Relaxed point defects in MgHfN2 (I41/amd)

Each is one defect in a periodic cell, named by the atoms that it adds and removes. Nearby atoms may have rearranged, and its site needn't be the most stable one. Unless it was free, the lattice is the bulk crystal's, which may come from another functional.

Ge in place of one N atom (GeHf20Mg20N39, charge -1), loosely relaxed in r2SCAN:
80
Lattice="-8.8368 4.4184 0 -4.4184 -8.8368 0 4.4184 0 9.1421" pbc="T T T"
Ge -4.415 -7.737 1.041
N -6.7 -5.491 1.041
N -10.968 -1.073 1.034
N -2.284 -1.14 1.034
N -6.556 3.277 1.038
Mg -8.836 -5.522 1.148
Hf -10.847 -3.293 1.129
Hf -6.623 -3.321 1.149
Hf -2.209 -3.316 1.143
N -6.629 -1.107 1.052
Mg -4.452 -1.143 1.144
Hf -6.63 1.106 1.144
Hf -2.404 1.084 1.131
Mg -4.417 -5.37 1.175
N -4.421 -3.307 1.248
Mg -8.801 -1.071 1.151
N -8.834 1.091 1.241
Mg -8.835 3.156 1.164
N -8.764 -3.3 1.284
N -4.49 1.077 1.273
N -2.205 -3.315 3.339
Mg -6.629 -5.54 3.427
Mg -2.203 -5.536 3.431
N -10.993 -3.309 3.402
N -6.604 -3.314 3.365
Hf 0.004 -3.309 3.45
Mg -6.626 -1.109 3.444
Mg -2.214 -1.099 3.423
N -6.646 1.105 3.355
N -2.262 1.103 3.393
Mg -6.63 3.325 3.421
Hf -4.424 -7.73 3.481
N -8.836 -5.528 3.53
Hf -8.828 -3.317 3.464
Hf -4.418 -3.318 3.457
N -8.822 -1.102 3.533
N -4.428 -1.107 3.536
Hf -4.432 1.095 3.453
N -4.415 -5.488 3.561
N -0.005 -1.144 3.554
N -8.818 -3.32 5.644
N -4.397 -3.306 5.635
N -0.004 -3.315 5.635
N -4.436 1.094 5.633
Mg -2.217 -7.735 5.695
Hf -4.415 -5.534 5.721
Hf 0.001 -5.499 5.71
Mg -6.601 -3.316 5.711
Mg -2.206 -3.314 5.712
Hf -4.414 -1.105 5.721
Hf -0.001 -1.103 5.713
Mg -6.632 1.105 5.72
Mg -2.221 1.103 5.694
N -0.014 1.1 5.668
Hf -4.416 3.286 5.714
N -6.625 -5.53 5.808
N -2.206 -5.526 5.806
N -6.624 -1.106 5.806
N -2.212 -1.107 5.809
N 2.204 -1.109 5.807
Mg -8.831 -3.32 7.774
N -4.417 -5.517 7.901
N 0.003 -5.482 7.864
Mg -4.382 -3.314 7.928
N -4.402 -1.096 7.899
N -0.018 -1.126 7.906
Mg -0.034 1.098 7.931
N -4.419 3.266 7.859
N -2.308 -7.741 8.048
Hf -6.62 -5.513 8.005
Hf -2.209 -5.54 8.006
N -6.522 -3.31 8.047
Mg -0.003 -3.308 7.967
Hf -6.625 -1.109 8
Hf -2.205 -1.106 7.998
Hf 2.203 -1.103 7.998
Mg -4.418 1.092 7.97
N -2.209 -3.315 8.096
N 2.207 -3.316 8.089
N -2.21 1.099 8.094

Ge in place of one N atom (GeHf20Mg20N39, charge +1, atomic moments summing to 1.5 μB), loosely relaxed in r2SCAN:
80
Lattice="-8.8368 4.4184 0 -4.4184 -8.8368 0 4.4184 0 9.1421" pbc="T T T"
Ge -4.417 -7.755 0.975
N -6.685 -5.496 1.048
Mg -4.438 -5.341 1.126
Hf -6.61 -3.308 1.139
Hf -2.203 -3.314 1.142
N -11.018 -1.103 1.06
Mg -8.802 -1.073 1.147
N -6.626 -1.107 1.052
Mg -4.447 -1.137 1.133
N -2.235 -1.108 1.056
Hf -6.634 1.094 1.138
Hf -2.451 1.109 1.133
N -6.562 3.281 1.056
Mg -8.834 -5.525 1.151
Hf -10.794 -3.312 1.179
N -4.415 -3.289 1.244
N -8.834 1.074 1.241
N -4.476 1.085 1.25
Mg -8.813 3.123 1.244
N -8.772 -3.304 1.265
N -6.616 -3.315 3.349
N -2.207 -3.318 3.338
N -6.627 1.097 3.34
N -2.217 1.097 3.314
Mg -6.623 -5.544 3.413
Mg -2.21 -5.538 3.428
N -11.013 -3.312 3.361
Hf -4.408 -3.305 3.448
Mg -6.625 -1.11 3.439
Mg -2.212 -1.101 3.431
Mg -6.624 3.315 3.431
Hf -4.416 -7.736 3.542
N -8.831 -5.534 3.535
N -4.419 -5.526 3.526
Hf -8.789 -3.319 3.493
Hf -0.006 -3.332 3.451
N -8.822 -1.108 3.533
N -4.425 -1.109 3.54
N 0 -1.144 3.548
Hf -4.469 1.086 3.477
N -8.826 -3.315 5.622
N -4.412 -3.315 5.626
N 0.001 -3.313 5.627
N -4.42 1.1 5.626
N -0.01 1.098 5.634
Mg -2.218 -7.732 5.697
Hf -4.425 -5.499 5.728
Hf -0.002 -5.487 5.705
Mg -6.606 -3.315 5.701
Mg -2.21 -3.312 5.714
Hf -4.418 -1.11 5.731
Hf 0.004 -1.13 5.722
Mg -6.629 1.102 5.744
Mg -2.22 1.103 5.736
Hf -4.412 3.283 5.705
N -6.628 -5.528 5.814
N -2.211 -5.524 5.806
N -6.625 -1.109 5.817
N -2.21 -1.107 5.814
N 2.209 -1.112 5.815
Mg -8.858 -3.293 7.7
N -4.423 -5.516 7.891
N -0.004 -5.481 7.862
Mg -4.386 -3.311 7.944
N -4.414 -1.107 7.906
N -0.008 -1.116 7.906
Mg -0.035 1.1 7.925
N -4.417 3.311 7.881
N -2.289 -7.735 8.05
Hf -6.637 -5.514 8.015
Hf -2.213 -5.531 7.996
Mg 0.002 -3.301 7.965
Hf -6.635 -1.111 8.002
Hf -2.205 -1.109 7.996
Hf 2.217 -1.085 8.005
Mg -4.421 1.091 7.99
N -6.579 -3.314 8.098
N -2.208 -3.317 8.099
N 2.214 -3.313 8.101
N -2.214 1.1 8.093

Ge in place of one N atom (GeHf20Mg20N39, charge +3, atomic moments summing to 1.4 μB), loosely relaxed in r2SCAN:
80
Lattice="-8.8368 4.4184 0 -4.4184 -8.8368 0 4.4184 0 9.1421" pbc="T T T"
Ge -4.616 -7.729 0.65
Mg -8.863 -5.516 1.147
N -6.665 -5.513 1.112
Hf -10.83 -3.308 1.121
Hf -6.603 -3.302 1.148
N -11.05 -1.106 1.055
Mg -8.824 -1.082 1.134
N -6.641 -1.106 1.054
Mg -4.467 -1.139 1.149
N -2.244 -1.111 1.113
Hf -6.693 1.082 1.137
N -6.636 3.32 1.053
N -8.813 -3.31 1.209
Hf -2.212 -3.302 1.16
N -4.528 1.092 1.248
Mg -4.402 -5.323 1.253
N -4.422 -3.277 1.254
N -8.852 1.073 1.258
Hf -2.556 1.096 1.32
Mg -8.834 3.125 1.263
N -11.095 -3.312 3.259
N -6.634 -3.307 3.339
N -6.654 1.106 3.34
Mg -6.631 -5.529 3.444
Mg -2.215 -5.537 3.389
Hf -8.776 -3.316 3.442
N -2.215 -3.321 3.35
Mg -6.639 -1.112 3.44
N -2.231 1.1 3.377
Mg -6.647 3.329 3.384
N -8.862 -5.532 3.521
N -4.419 -5.529 3.52
Hf -4.395 -3.291 3.463
Hf -0.029 -3.325 3.456
N -8.845 -1.102 3.523
Mg -2.223 -1.109 3.471
N -0.007 -1.096 3.52
Hf -4.559 1.081 3.528
Hf -4.456 -7.73 3.552
N -4.44 -1.104 3.552
Mg -2.186 -7.729 5.542
N -8.834 -3.314 5.531
Mg -6.571 -3.32 5.643
N -4.396 -3.326 5.634
N 0.005 -3.301 5.629
N -4.443 1.104 5.633
N 0.012 1.106 5.611
Hf -4.383 -5.508 5.747
Mg -2.199 -3.314 5.739
Hf -8.822 -1.057 5.685
Hf -4.415 -1.117 5.736
Hf 0.027 -1.122 5.738
Mg -2.228 1.103 5.721
Hf -4.411 3.279 5.681
N -2.195 -5.569 5.848
N -6.62 -5.527 5.805
N -6.626 -1.109 5.816
N -2.202 -1.105 5.83
Mg -6.642 1.115 5.773
N 2.215 -1.059 5.852
Mg -8.666 -3.311 7.495
N -4.375 -5.592 7.921
N 0.034 -5.494 7.865
N -4.409 -1.109 7.909
N 0.043 -1.041 7.919
N -4.385 3.295 7.859
Hf -6.649 -5.539 7.99
Hf -2.147 -5.515 8.047
Mg -4.378 -3.329 7.963
Mg 0.022 -3.291 7.998
Hf -6.63 -1.094 7.999
Hf -2.222 -1.107 7.998
Hf 2.267 -1.106 8.045
Mg -4.422 1.091 7.973
Mg -0.118 1.1 7.988
N -6.572 -3.323 8.052
N -2.174 -3.33 8.106
N 2.228 -3.289 8.11
N -2.235 1.094 8.099
N -1.799 -7.733 8.401

Ge in place of one N atom (GeHf20Mg20N39, atomic moments summing to 0.7 μB), relaxed in r2SCAN:
80
Lattice="-8.8368 4.4184 0 -4.4184 -8.8368 0 4.4184 0 9.1421" pbc="T T T"
Ge -4.408 -7.744 1.023
N -6.689 -5.502 1.043
N -10.966 -1.072 1.042
N -6.628 -1.107 1.05
N -2.29 -1.14 1.035
N -6.565 3.287 1.049
Mg -4.406 -5.358 1.143
Hf -6.614 -3.319 1.145
Hf -2.208 -3.314 1.147
Mg -4.456 -1.145 1.14
Hf -6.639 1.102 1.141
Hf -2.437 1.073 1.12
Mg -8.835 -5.525 1.157
Hf -10.812 -3.282 1.157
Mg -8.795 -1.067 1.151
N -8.835 1.089 1.245
Mg -8.847 3.142 1.21
N -8.76 -3.303 1.286
N -4.422 -3.305 1.251
N -4.495 1.082 1.267
N -2.204 -3.315 3.341
N -2.233 1.101 3.339
Mg -6.623 -5.545 3.412
Mg -2.201 -5.533 3.435
N -10.99 -3.309 3.396
N -6.603 -3.315 3.362
Hf -4.417 -3.312 3.449
Mg -6.624 -1.11 3.445
Mg -2.214 -1.1 3.428
N -6.633 1.101 3.35
Mg -6.624 3.322 3.423
Hf -4.407 -7.734 3.502
N -8.83 -5.531 3.535
N -4.416 -5.507 3.543
Hf -8.805 -3.317 3.477
Hf 0 -3.318 3.451
N -8.817 -1.103 3.536
N -4.427 -1.107 3.539
Hf -4.454 1.091 3.46
N 0 -1.146 3.551
N -8.818 -3.318 5.636
N -4.408 -3.314 5.635
N -0.001 -3.315 5.634
N -4.42 1.098 5.629
N -0.007 1.098 5.639
Mg -2.214 -7.735 5.688
Hf -4.42 -5.516 5.723
Hf 0.001 -5.493 5.709
Mg -6.607 -3.316 5.7
Mg -2.208 -3.314 5.71
Hf -4.416 -1.109 5.725
Hf 0.002 -1.12 5.713
Mg -6.629 1.104 5.726
Mg -2.217 1.103 5.704
Hf -4.412 3.284 5.71
N -6.627 -5.53 5.813
N -2.209 -5.524 5.806
N -6.623 -1.107 5.812
N -2.211 -1.107 5.807
N 2.208 -1.113 5.807
Mg -8.864 -3.303 7.733
N -4.423 -5.515 7.895
N 0 -5.484 7.868
Mg -4.386 -3.312 7.934
N -4.408 -1.103 7.9
N -0.018 -1.12 7.901
Mg -0.036 1.098 7.923
N -4.422 3.296 7.879
N -2.299 -7.74 8.05
Hf -6.631 -5.513 8.018
Hf -2.212 -5.533 8.003
Mg -0.005 -3.306 7.963
Hf -6.627 -1.098 8.004
Hf -2.205 -1.107 7.995
Hf 2.203 -1.107 7.997
Mg -4.418 1.094 7.981
N -6.573 -3.312 8.095
N -2.211 -3.316 8.097
N 2.21 -3.317 8.09
N -2.213 1.102 8.094

Ge in place of one N atom (GeHf20Mg20N39, charge +2, atomic moments summing to 2.2 μB), loosely relaxed in r2SCAN:
80
Lattice="-8.8368 4.4184 0 -4.4184 -8.8368 0 4.4184 0 9.1421" pbc="T T T"
Ge -4.421 -7.736 0.924
N -6.646 -5.527 1.064
Hf -6.594 -3.3 1.136
Hf -2.206 -3.311 1.143
N -11.022 -1.102 1.065
Mg -8.797 -1.074 1.141
N -6.624 -1.107 1.053
Mg -4.452 -1.136 1.139
N -2.23 -1.103 1.063
Hf -6.648 1.085 1.138
N -6.607 3.314 1.06
Mg -8.835 -5.523 1.155
Mg -4.414 -5.315 1.19
Hf -10.759 -3.3 1.161
N -8.755 -3.309 1.249
N -4.411 -3.278 1.248
N -8.835 1.067 1.246
Hf -2.479 1.091 1.156
Mg -8.839 3.105 1.197
N -4.485 1.094 1.253
N -11.036 -3.313 3.319
N -6.619 -3.312 3.343
N -2.208 -3.314 3.337
N -6.634 1.101 3.338
N -2.219 1.098 3.315
Mg -6.621 -5.544 3.415
Mg -2.209 -5.538 3.426
Hf -0.012 -3.332 3.45
Mg -6.626 -1.106 3.443
Mg -2.211 -1.097 3.437
Mg -6.633 3.323 3.418
N -8.835 -5.531 3.529
N -4.419 -5.526 3.527
Hf -8.773 -3.318 3.489
Hf -4.399 -3.292 3.457
N -8.826 -1.106 3.533
N -4.426 -1.105 3.543
N -0.001 -1.109 3.526
Hf -4.49 1.088 3.494
Hf -4.428 -7.733 3.578
N -8.832 -3.316 5.601
N -4.409 -3.315 5.628
N 0 -3.314 5.623
N -4.424 1.1 5.631
N -0.009 1.104 5.635
Mg -2.215 -7.732 5.688
Hf -4.416 -5.49 5.738
Hf -0.004 -5.484 5.698
Mg -6.602 -3.314 5.69
Mg -2.206 -3.316 5.717
Hf -4.419 -1.108 5.733
Hf 0.003 -1.145 5.731
Mg -6.634 1.103 5.745
Mg -2.224 1.102 5.744
Hf -4.415 3.274 5.695
N -6.628 -5.526 5.813
N -2.209 -5.53 5.814
N -6.63 -1.109 5.822
N -2.211 -1.109 5.817
N 2.205 -1.106 5.815
Mg -8.837 -3.318 7.651
N -4.418 -5.526 7.904
N 0.003 -5.518 7.883
Mg -4.381 -3.317 7.945
N -4.412 -1.11 7.906
N 0 -1.104 7.899
Mg -0.04 1.102 7.935
N -4.418 3.307 7.879
Hf -6.636 -5.515 8.004
Hf -2.196 -5.534 8.004
Mg 0.001 -3.306 7.982
Hf -6.633 -1.119 8.002
Hf -2.209 -1.109 7.992
Hf 2.217 -1.101 8
Mg -4.427 1.087 7.982
N -2.252 -7.739 8.084
N -6.587 -3.318 8.091
N -2.201 -3.318 8.102
N 2.206 -3.322 8.105
N -2.219 1.104 8.1
